Relaxed structures: Pm-3m TiIr3(110) on P63mc AlN(11-20)

4 cells of TiIr3(110) on 3 of AlN(11-20), with [1-10] along [1-100]; the film is strained by −1.1% and −2.9% in the plane and +1.5% along its normal. The learned potential PET-MAD placed the film on the substrate, for up to three pairs of terminations. DFT then relaxed up to 6 Å on each side of the interface, with the rest of the substrate held and the rest of the film rigid, and the same atoms of each slab alone.

The interface (72 Al, 60 Ir, 72 N and 20 Ti atoms), relaxed in r2SCAN+rVV10:
224
Lattice="0 5.3721 0 -14.9154 0 0 0 0 44.8" pbc="T T F"
N -11.808 0.896 6.771
N -6.837 0.896 6.771
N -1.865 0.896 6.771
N -14.293 4.478 6.772
N -9.321 4.478 6.772
N -4.349 4.478 6.772
Al -10.046 0.734 6.942
Al -5.074 0.734 6.942
Al -0.102 0.734 6.942
Al -12.53 4.64 6.939
Al -7.559 4.64 6.939
Al -2.587 4.64 6.939
N -14.324 1.79 8.292
Al -12.428 1.804 8.254
N -9.353 1.79 8.292
Al -7.456 1.804 8.254
N -4.381 1.79 8.292
Al -2.484 1.804 8.254
N -11.838 3.582 8.29
Al -9.943 3.568 8.253
N -6.867 3.582 8.29
Al -4.971 3.568 8.253
N -1.895 3.582 8.29
Al 0.001 3.568 8.253
N -11.853 0.905 9.847
N -6.881 0.905 9.847
N -1.909 0.905 9.847
N -14.338 4.468 9.847
N -9.366 4.468 9.847
N -4.395 4.468 9.847
Al -9.953 0.891 9.866
Al -4.981 0.891 9.866
Al -0.009 0.891 9.866
Al -12.438 4.482 9.865
Al -7.466 4.482 9.865
Al -2.494 4.482 9.865
N -14.333 1.79 11.4
Al -12.438 1.794 11.402
N -9.361 1.79 11.4
Al -7.466 1.794 11.402
N -4.39 1.79 11.4
Al -2.494 1.794 11.402
N -11.848 3.582 11.399
Al -9.952 3.579 11.401
N -6.876 3.582 11.399
Al -4.98 3.579 11.401
N -1.904 3.582 11.399
Al -0.009 3.579 11.401
N -11.849 0.895 12.948
Al -9.952 0.895 12.948
N -6.878 0.895 12.948
Al -4.98 0.895 12.948
N -1.906 0.895 12.948
Al -0.008 0.895 12.948
N -14.335 4.477 12.948
Al -12.438 4.477 12.948
N -9.364 4.477 12.948
Al -7.466 4.477 12.948
N -4.392 4.477 12.948
Al -2.494 4.477 12.948
N -14.335 1.791 14.499
Al -12.438 1.791 14.499
N -9.364 1.791 14.499
Al -7.466 1.791 14.499
N -4.392 1.791 14.499
Al -2.494 1.791 14.499
N -11.849 3.581 14.499
Al -9.952 3.581 14.499
N -6.878 3.581 14.499
Al -4.98 3.581 14.499
N -1.906 3.581 14.499
Al -0.008 3.581 14.499
N -11.849 0.895 16.05
Al -9.952 0.895 16.05
N -6.878 0.895 16.05
Al -4.98 0.895 16.05
N -1.906 0.895 16.05
Al -0.008 0.895 16.05
N -14.335 4.477 16.05
Al -12.438 4.477 16.05
N -9.364 4.477 16.05
Al -7.466 4.477 16.05
N -4.392 4.477 16.05
Al -2.494 4.477 16.05
N -14.335 1.791 17.6
Al -12.438 1.791 17.6
N -9.364 1.791 17.6
Al -7.466 1.791 17.6
N -4.392 1.791 17.6
Al -2.494 1.791 17.6
N -11.849 3.581 17.6
Al -9.952 3.581 17.6
N -6.878 3.581 17.6
Al -4.98 3.581 17.6
N -1.906 3.581 17.6
Al -0.008 3.581 17.6
N -11.847 0.893 19.144
Al -9.949 0.893 19.145
Al -4.982 0.896 19.149
Al -12.439 4.476 19.149
N -4.39 4.478 19.145
Al -2.491 4.479 19.146
N -6.877 0.902 19.162
N -1.905 0.896 19.151
Al -0.007 0.892 19.161
N -14.335 4.47 19.162
N -9.362 4.475 19.151
Al -7.464 4.48 19.161
N -14.334 1.771 20.728
Al -12.439 1.794 20.681
N -9.358 1.788 20.692
Al -7.466 1.805 20.716
N -4.397 1.786 20.706
Al -2.496 1.799 20.692
N -11.854 3.584 20.706
Al -9.954 3.572 20.692
N -6.876 3.599 20.728
Al -4.981 3.577 20.68
N -1.9 3.583 20.692
Al -0.008 3.566 20.716
N -11.799 0.879 22.207
Al -9.918 0.863 22.233
N -1.899 0.91 22.245
N -9.357 4.46 22.245
N -4.341 4.491 22.207
Al -2.461 4.507 22.234
N -6.895 0.911 22.283
Al -5.013 0.871 22.253
Al -0.009 0.87 22.31
N -14.352 4.459 22.283
Al -12.471 4.499 22.253
Al -7.467 4.5 22.31
Al -12.399 1.849 23.639
Al -4.941 3.52 23.639
N -9.307 1.821 23.71
Al -2.566 1.804 23.743
N -1.849 3.548 23.71
Al -10.024 3.566 23.743
N -14.236 1.749 23.797
N -4.442 1.76 23.773
N -11.9 3.609 23.773
N -6.778 3.62 23.796
Al -7.412 1.86 23.859
Al -14.87 3.51 23.859
Ir -5.554 1.341 25.652
Ir -9.514 1.42 25.701
Ir -2.057 3.941 25.704
Ir -13.013 4.02 25.654
Ir -13.355 1.288 25.797
Ir -5.897 4.073 25.799
Ir -2.043 1.102 25.968
Ir -9.499 4.259 25.971
Ir -11.349 2.635 27.135
Ir -7.667 2.666 27.101
Ir -3.892 2.724 27.136
Ir -0.209 2.691 27.102
Ti -11.4 0.002 27.194
Ti -7.596 0.058 27.174
Ti -0.14 5.301 27.174
Ti -3.941 5.356 27.194
Ir -13.233 1.335 28.501
Ir -9.502 1.296 28.51
Ir -5.778 1.348 28.478
Ir -13.236 4.01 28.478
Ir -5.775 4.023 28.501
Ir -2.044 4.061 28.511
Ir -2.041 1.384 28.593
Ir -9.498 3.973 28.593
Ir -3.916 0.005 29.901
Ti -11.371 2.662 29.888
Ti -7.63 2.667 29.889
Ti -3.913 2.696 29.889
Ti -0.173 2.69 29.889
Ir -11.374 5.352 29.901
Ir -7.626 5.362 29.9
Ir -0.169 5.368 29.9
Ir -13.23 1.336 31.277
Ir -9.501 1.336 31.277
Ir -5.772 1.336 31.277
Ir -2.043 1.336 31.277
Ir -13.23 4.022 31.277
Ir -9.501 4.022 31.277
Ir -5.772 4.022 31.277
Ir -2.043 4.022 31.277
Ir -11.366 2.679 32.654
Ir -7.637 2.679 32.654
Ir -3.908 2.679 32.654
Ir -0.179 2.679 32.654
Ti -11.366 5.365 32.654
Ti -7.637 5.365 32.654
Ti -3.908 5.365 32.654
Ti -0.179 5.365 32.654
Ir -13.23 1.33 34.022
Ir -9.501 1.33 34.022
Ir -5.772 1.33 34.022
Ir -2.043 1.33 34.022
Ir -13.23 4.026 34.024
Ir -9.501 4.026 34.024
Ir -5.772 4.026 34.024
Ir -2.043 4.026 34.024
Ti -11.365 2.68 35.391
Ti -7.636 2.68 35.391
Ti -3.908 2.68 35.391
Ti -0.179 2.68 35.391
Ir -11.365 5.364 35.427
Ir -7.636 5.364 35.427
Ir -3.907 5.364 35.427
Ir -0.178 5.364 35.427
Ir -13.229 1.343 36.812
Ir -9.5 1.343 36.812
Ir -5.771 1.343 36.812
Ir -2.043 1.343 36.812
Ir -13.23 4.011 36.809
Ir -9.501 4.011 36.809
Ir -5.772 4.011 36.809
Ir -2.043 4.011 36.809
Ti -11.364 5.366 37.986
Ti -7.635 5.366 37.986
Ti -3.906 5.366 37.986
Ti -0.177 5.366 37.986
Ir -11.365 2.676 38.066
Ir -7.636 2.676 38.066
Ir -3.907 2.676 38.066
Ir -0.178 2.676 38.066

The strained slab of Pm-3m TiIr3(110) alone (60 Ir and 20 Ti atoms), relaxed in r2SCAN+rVV10:
80
Lattice="0 5.3721 0 -14.9154 0 0 0 0 25.6" pbc="T T F"
Ir -13.233 1.283 6.696
Ir -9.504 1.283 6.696
Ir -5.775 1.283 6.696
Ir -2.046 1.283 6.696
Ir -13.232 4.064 6.696
Ir -9.503 4.064 6.696
Ir -5.774 4.064 6.696
Ir -2.045 4.064 6.696
Ir -11.368 2.673 7.964
Ir -7.639 2.673 7.964
Ir -3.91 2.673 7.964
Ir -0.181 2.673 7.964
Ti -11.368 5.359 7.993
Ti -7.639 5.36 7.993
Ti -3.91 5.359 7.993
Ti -0.181 5.36 7.993
Ir -13.232 1.331 9.345
Ir -9.503 1.331 9.345
Ir -5.774 1.331 9.345
Ir -2.045 1.331 9.345
Ir -13.232 4.015 9.344
Ir -9.503 4.015 9.344
Ir -5.775 4.015 9.344
Ir -2.046 4.015 9.344
Ti -11.368 2.673 10.746
Ti -7.639 2.673 10.746
Ti -3.91 2.673 10.746
Ti -0.181 2.673 10.746
Ir -11.368 5.359 10.735
Ir -7.639 5.359 10.735
Ir -3.91 5.359 10.735
Ir -0.181 5.359 10.735
Ir -13.232 1.33 12.098
Ir -9.503 1.33 12.098
Ir -5.775 1.33 12.098
Ir -2.046 1.33 12.098
Ir -13.232 4.016 12.098
Ir -9.503 4.016 12.098
Ir -5.775 4.016 12.098
Ir -2.046 4.016 12.098
Ir -11.368 2.673 13.476
Ir -7.639 2.673 13.476
Ir -3.91 2.673 13.476
Ir -0.181 2.673 13.476
Ti -11.368 5.359 13.476
Ti -7.639 5.359 13.476
Ti -3.91 5.359 13.476
Ti -0.181 5.359 13.476
Ir -13.232 1.324 14.844
Ir -9.503 1.324 14.844
Ir -5.775 1.324 14.844
Ir -2.046 1.324 14.844
Ir -13.232 4.02 14.846
Ir -9.503 4.02 14.846
Ir -5.774 4.02 14.846
Ir -2.045 4.02 14.846
Ti -11.367 2.674 16.213
Ti -7.639 2.674 16.213
Ti -3.91 2.674 16.213
Ti -0.181 2.674 16.213
Ir -11.367 5.358 16.249
Ir -7.638 5.358 16.249
Ir -3.909 5.358 16.249
Ir -0.181 5.358 16.249
Ir -13.231 1.337 17.634
Ir -9.502 1.337 17.634
Ir -5.774 1.337 17.634
Ir -2.045 1.337 17.634
Ir -13.232 4.005 17.631
Ir -9.503 4.005 17.631
Ir -5.774 4.005 17.631
Ir -2.046 4.005 17.631
Ti -11.366 5.36 18.808
Ti -7.637 5.36 18.808
Ti -3.908 5.36 18.808
Ti -0.179 5.36 18.808
Ir -11.367 2.67 18.888
Ir -7.638 2.67 18.888
Ir -3.909 2.67 18.888
Ir -0.18 2.67 18.888

The interface (72 Al, 60 Ir, 72 N and 20 Ti atoms), relaxed in r2SCAN+rVV10:
224
Lattice="0 5.3721 0 -14.9154 0 0 0 0 44.8" pbc="T T F"
N -11.808 0.896 6.869
N -6.837 0.896 6.869
N -1.865 0.896 6.869
N -14.293 4.478 6.87
N -9.321 4.478 6.87
N -4.349 4.478 6.87
Al -10.046 0.734 7.04
Al -5.074 0.734 7.04
Al -0.102 0.734 7.04
Al -12.53 4.64 7.037
Al -7.559 4.64 7.037
Al -2.587 4.64 7.037
N -14.324 1.79 8.39
Al -12.428 1.804 8.352
N -9.353 1.79 8.39
Al -7.456 1.804 8.352
N -4.381 1.79 8.39
Al -2.484 1.804 8.352
N -11.838 3.582 8.388
Al -9.943 3.568 8.351
N -6.867 3.582 8.388
Al -4.971 3.568 8.351
N -1.895 3.582 8.388
Al 0.001 3.568 8.351
N -11.853 0.905 9.945
N -6.881 0.905 9.945
N -1.909 0.905 9.945
N -14.338 4.468 9.945
N -9.366 4.468 9.945
N -4.395 4.468 9.945
Al -9.953 0.891 9.964
Al -4.981 0.891 9.964
Al -0.009 0.891 9.964
Al -12.438 4.482 9.963
Al -7.466 4.482 9.963
Al -2.494 4.482 9.963
N -14.333 1.79 11.498
Al -12.438 1.794 11.5
N -9.361 1.79 11.498
Al -7.466 1.794 11.5
N -4.39 1.79 11.498
Al -2.494 1.794 11.5
N -11.848 3.582 11.497
Al -9.952 3.579 11.499
N -6.876 3.582 11.497
Al -4.98 3.579 11.499
N -1.904 3.582 11.497
Al -0.009 3.579 11.499
N -11.849 0.895 13.046
Al -9.952 0.895 13.046
N -6.878 0.895 13.046
Al -4.98 0.895 13.046
N -1.906 0.895 13.046
Al -0.008 0.895 13.046
N -14.335 4.477 13.046
Al -12.438 4.477 13.046
N -9.364 4.477 13.046
Al -7.466 4.477 13.046
N -4.392 4.477 13.046
Al -2.494 4.477 13.046
N -14.335 1.791 14.597
Al -12.438 1.791 14.597
N -9.364 1.791 14.597
Al -7.466 1.791 14.597
N -4.392 1.791 14.597
Al -2.494 1.791 14.597
N -11.849 3.581 14.597
Al -9.952 3.581 14.597
N -6.878 3.581 14.597
Al -4.98 3.581 14.597
N -1.906 3.581 14.597
Al -0.008 3.581 14.597
N -11.849 0.895 16.148
Al -9.952 0.895 16.148
N -6.878 0.895 16.148
Al -4.98 0.895 16.148
N -1.906 0.895 16.148
Al -0.008 0.895 16.148
N -14.335 4.477 16.148
Al -12.438 4.477 16.148
N -9.364 4.477 16.148
Al -7.466 4.477 16.148
N -4.392 4.477 16.148
Al -2.494 4.477 16.148
N -14.335 1.791 17.698
Al -12.438 1.791 17.698
N -9.364 1.791 17.698
Al -7.466 1.791 17.698
N -4.392 1.791 17.698
Al -2.494 1.791 17.698
N -11.849 3.581 17.698
Al -9.952 3.581 17.698
N -6.878 3.581 17.698
Al -4.98 3.581 17.698
N -1.906 3.581 17.698
Al -0.008 3.581 17.698
N -11.852 0.885 19.23
Al -4.989 0.905 19.249
N -1.911 0.891 19.244
Al -12.447 4.47 19.248
N -9.369 4.484 19.244
N -4.394 4.491 19.229
Al -9.954 0.902 19.252
N -6.886 0.902 19.262
Al -0.014 0.897 19.266
N -14.344 4.474 19.261
Al -7.471 4.479 19.266
Al -2.496 4.473 19.254
N -14.339 1.785 20.829
Al -12.445 1.77 20.77
N -9.368 1.821 20.795
Al -7.479 1.804 20.817
N -4.418 1.819 20.792
Al -2.515 1.776 20.787
N -11.874 3.56 20.794
Al -9.972 3.602 20.79
N -6.881 3.596 20.833
Al -4.985 3.61 20.772
N -1.911 3.558 20.802
Al -0.023 3.576 20.817
N -11.791 0.795 22.248
N -4.33 4.589 22.249
N -1.903 0.866 22.312
N -9.364 4.518 22.319
Al -9.908 0.939 22.367
N -6.946 0.887 22.396
Al -0.019 0.937 22.441
Al -5.056 0.962 22.363
Al -12.517 4.422 22.361
Al -7.479 4.45 22.441
Al -2.444 4.441 22.38
N -14.405 4.499 22.391
Al -12.377 1.675 23.708
Al -4.919 3.703 23.704
Al -2.675 1.612 23.815
Al -10.132 3.752 23.82
N -14.209 1.857 23.922
N -9.395 1.947 23.923
N -4.499 1.912 23.855
N -11.966 3.482 23.867
N -6.756 3.536 23.929
Al -7.503 1.789 23.97
N -1.924 3.443 23.959
Al -0.024 3.608 23.982
Ir -13.118 0.009 25.601
Ir -5.65 5.195 25.636
Ir -1.977 0.047 25.714
Ti -5.619 2.54 25.844
Ir -9.423 5.198 25.76
Ti -9.428 2.508 25.934
Ti -13.139 2.694 25.871
Ti -1.945 2.736 25.958
Ir -7.531 1.272 26.929
Ir -0.084 3.985 26.968
Ir -3.822 1.234 27.107
Ir -0.097 1.241 27.126
Ir -11.288 1.254 27.059
Ir -11.295 4.006 27.114
Ir -7.549 3.998 27.138
Ir -3.819 3.987 27.078
Ir -13.148 2.621 28.461
Ir -9.409 2.622 28.498
Ir -5.687 2.615 28.454
Ir -1.948 2.615 28.508
Ti -13.152 5.307 28.528
Ti -9.401 5.303 28.549
Ti -5.695 5.307 28.53
Ti -1.943 5.306 28.551
Ir -7.538 1.274 29.848
Ir -11.281 1.273 29.852
Ir -3.823 1.273 29.857
Ir -0.086 1.278 29.862
Ir -11.282 3.963 29.855
Ir -7.543 3.956 29.858
Ir -3.824 3.963 29.855
Ir -0.081 3.963 29.852
Ti -13.142 2.618 31.238
Ti -9.413 2.618 31.238
Ti -5.684 2.618 31.238
Ti -1.955 2.618 31.238
Ir -13.142 5.304 31.238
Ir -9.413 5.304 31.238
Ir -5.684 5.304 31.238
Ir -1.955 5.304 31.238
Ir -11.277 1.275 32.616
Ir -7.548 1.275 32.616
Ir -3.819 1.275 32.616
Ir -0.09 1.275 32.616
Ir -11.277 3.961 32.616
Ir -7.548 3.961 32.616
Ir -3.819 3.961 32.616
Ir -0.09 3.961 32.616
Ir -13.14 2.618 33.974
Ir -9.411 2.618 33.974
Ir -5.682 2.618 33.974
Ir -1.954 2.618 33.974
Ti -13.141 5.307 33.988
Ti -9.413 5.307 33.988
Ti -5.684 5.307 33.988
Ti -1.955 5.307 33.988
Ir -11.278 1.277 35.353
Ir -7.549 1.277 35.353
Ir -3.82 1.277 35.353
Ir -0.091 1.277 35.353
Ir -11.275 3.959 35.355
Ir -7.546 3.959 35.355
Ir -3.817 3.959 35.355
Ir -0.088 3.959 35.355
Ti -13.139 2.623 36.727
Ti -9.41 2.623 36.727
Ti -5.681 2.623 36.727
Ti -1.952 2.623 36.727
Ir -13.139 5.306 36.748
Ir -9.41 5.306 36.748
Ir -5.681 5.306 36.748
Ir -1.953 5.306 36.748
Ir -11.274 1.312 38
Ir -7.545 1.312 38
Ir -3.816 1.312 38
Ir -0.087 1.312 38
Ir -11.276 3.928 38.001
Ir -7.548 3.928 38.001
Ir -3.819 3.928 38.001
Ir -0.09 3.928 38.001

The strained slab of Pm-3m TiIr3(110) alone (60 Ir and 20 Ti atoms), relaxed in r2SCAN+rVV10:
80
Lattice="0 5.3721 0 -14.9154 0 0 0 0 25.6" pbc="T T F"
Ir -13.226 5.33 6.726
Ir -9.497 5.33 6.726
Ir -5.768 5.33 6.726
Ir -2.039 5.33 6.726
Ti -13.226 2.644 6.781
Ti -9.497 2.644 6.781
Ti -5.768 2.644 6.781
Ti -2.039 2.644 6.781
Ir -11.361 1.3 7.935
Ir -7.633 1.3 7.935
Ir -3.904 1.3 7.935
Ir -0.175 1.3 7.935
Ir -11.361 3.987 7.935
Ir -7.632 3.987 7.935
Ir -3.904 3.987 7.935
Ir -0.175 3.987 7.935
Ir -13.226 2.644 9.348
Ir -9.497 2.644 9.348
Ir -5.768 2.644 9.348
Ir -2.039 2.644 9.348
Ti -13.226 5.33 9.402
Ti -9.497 5.33 9.402
Ti -5.768 5.33 9.402
Ti -2.039 5.33 9.402
Ir -11.361 1.301 10.752
Ir -7.632 1.301 10.752
Ir -3.904 1.301 10.752
Ir -0.175 1.301 10.752
Ir -11.361 3.986 10.752
Ir -7.633 3.986 10.752
Ir -3.904 3.986 10.752
Ir -0.175 3.986 10.752
Ti -13.226 2.644 12.125
Ti -9.497 2.644 12.125
Ti -5.768 2.644 12.125
Ti -2.039 2.644 12.125
Ir -13.226 5.33 12.125
Ir -9.497 5.33 12.125
Ir -5.768 5.33 12.125
Ir -2.039 5.33 12.125
Ir -11.361 1.301 13.503
Ir -7.633 1.301 13.503
Ir -3.904 1.301 13.503
Ir -0.175 1.301 13.503
Ir -11.361 3.987 13.503
Ir -7.633 3.987 13.503
Ir -3.904 3.987 13.503
Ir -0.175 3.987 13.503
Ir -13.224 2.644 14.862
Ir -9.496 2.644 14.862
Ir -5.767 2.644 14.862
Ir -2.038 2.644 14.862
Ti -13.226 5.332 14.876
Ti -9.497 5.332 14.876
Ti -5.768 5.332 14.876
Ti -2.039 5.332 14.876
Ir -11.362 1.303 16.241
Ir -7.633 1.303 16.241
Ir -3.904 1.303 16.241
Ir -0.175 1.303 16.241
Ir -11.359 3.985 16.243
Ir -7.631 3.985 16.243
Ir -3.902 3.985 16.243
Ir -0.173 3.985 16.243
Ti -13.223 2.648 17.615
Ti -9.494 2.648 17.615
Ti -5.765 2.648 17.615
Ti -2.036 2.648 17.615
Ir -13.224 5.332 17.635
Ir -9.495 5.332 17.635
Ir -5.766 5.332 17.635
Ir -2.037 5.332 17.635
Ir -11.358 1.338 18.887
Ir -7.629 1.338 18.887
Ir -3.9 1.338 18.887
Ir -0.172 1.338 18.887
Ir -11.361 3.954 18.889
Ir -7.632 3.954 18.889
Ir -3.903 3.954 18.889
Ir -0.174 3.954 18.889
